Relaxed point defects in BiFeO3 (Pnma)

Each is one defect in a periodic cell, named by the atoms that it adds and removes. Nearby atoms may have rearranged, and its site needn't be the most stable one. Unless it was free, the lattice is the bulk crystal's, which may come from another functional.

One Fe vacancy (Bi16Fe15O48, net moment 2 μB), relaxed in r2SCAN+U:
79
Lattice="0 0 -10.8716 5.6637 7.8104 5.4358 0 -15.6208 0" pbc="T T T"
O 0.052 -2.155 -10.571
O 0.232 -9.767 -10.324
Bi 0.335 -13.542 -8.268
Bi 0.361 -5.851 -8.106
O 2.689 -5.86 -7.813
O 2.639 1.902 -7.639
O 1.025 -11.565 -7.215
O 1.059 -7.97 -7.194
O 1.181 -3.552 -7.086
O 1.252 -0.528 -7.005
O 3.75 -8.007 -6.673
O 4.122 -3.386 -6.673
O 4.094 -0.37 -6.556
O 3.838 4.059 -6.5
Bi 2.532 -1.794 -5.493
Fe 0.046 0.008 -5.462
Bi 3.152 2.108 -5.465
Bi 2.557 -9.886 -5.384
Fe 0.012 -7.803 -5.412
Bi 3.311 -6.15 -5.408
Fe 0.036 -3.875 -5.43
O 0.241 -9.762 -5.164
O 0.206 -1.972 -4.828
O 1.81 -11.873 -4.482
O 1.843 0.197 -4.5
O 1.604 -7.477 -4.246
O 1.565 -4.359 -4.197
O 4.612 3.632 -3.869
O 4.479 -4.303 -3.844
O 4.672 0.204 -3.755
O 4.198 -7.399 -3.731
O 2.987 -9.744 -3.238
O 3.056 -1.982 -3.153
Bi 0.313 -5.668 -2.829
Fe 2.916 0.029 -2.812
Fe 2.775 -7.792 -2.68
Fe 2.871 -3.897 -2.744
Bi 5.379 -1.835 -2.701
Fe 2.837 3.893 -2.693
Bi 5.348 5.808 -2.687
Bi 0.323 -13.872 -2.557
O 2.7 1.973 -2.402
O 2.596 -5.903 -2.127
O 1.187 -0.268 -1.846
O 0.98 -3.706 -1.658
O 1.231 -11.349 -1.599
O 1.357 -8.291 -1.517
O 4.14 4.399 -1.261
O 4.083 -8.275 -1.164
O 3.938 -0.244 -1.079
O 3.895 -3.76 -1.042
O 5.568 -5.896 -0.452
O 5.529 1.989 -0.525
Bi 2.591 -9.653 -0.079
Fe 5.659 -3.918 -0.065
Fe 0.017 -7.814 -0.014
Bi 3.169 -5.637 0.009
Fe 0.053 -3.947 0.002
Bi 2.283 -1.596 -0.014
Bi 3.156 1.832 0.116
O 1.876 -7.593 1.049
O 1.598 -12.234 1.142
O 1.745 -4.219 1.053
O 1.819 0.253 1.089
O 4.455 0.485 1.509
O 4.395 3.495 1.513
O 4.633 -7.627 1.716
O 4.645 -4.13 1.66
O 3.046 -1.934 2.145
O 2.919 -9.744 2.315
Fe 2.813 -11.7 2.67
Fe 2.778 -7.808 2.666
Fe 2.842 -3.866 2.696
Bi 5.353 -2.187 2.708
Fe 2.903 -0.018 2.74
Bi 5.362 6.061 2.823
O 5.441 -5.777 4.926
O 5.554 1.977 5.057
Fe 5.658 -3.876 5.427
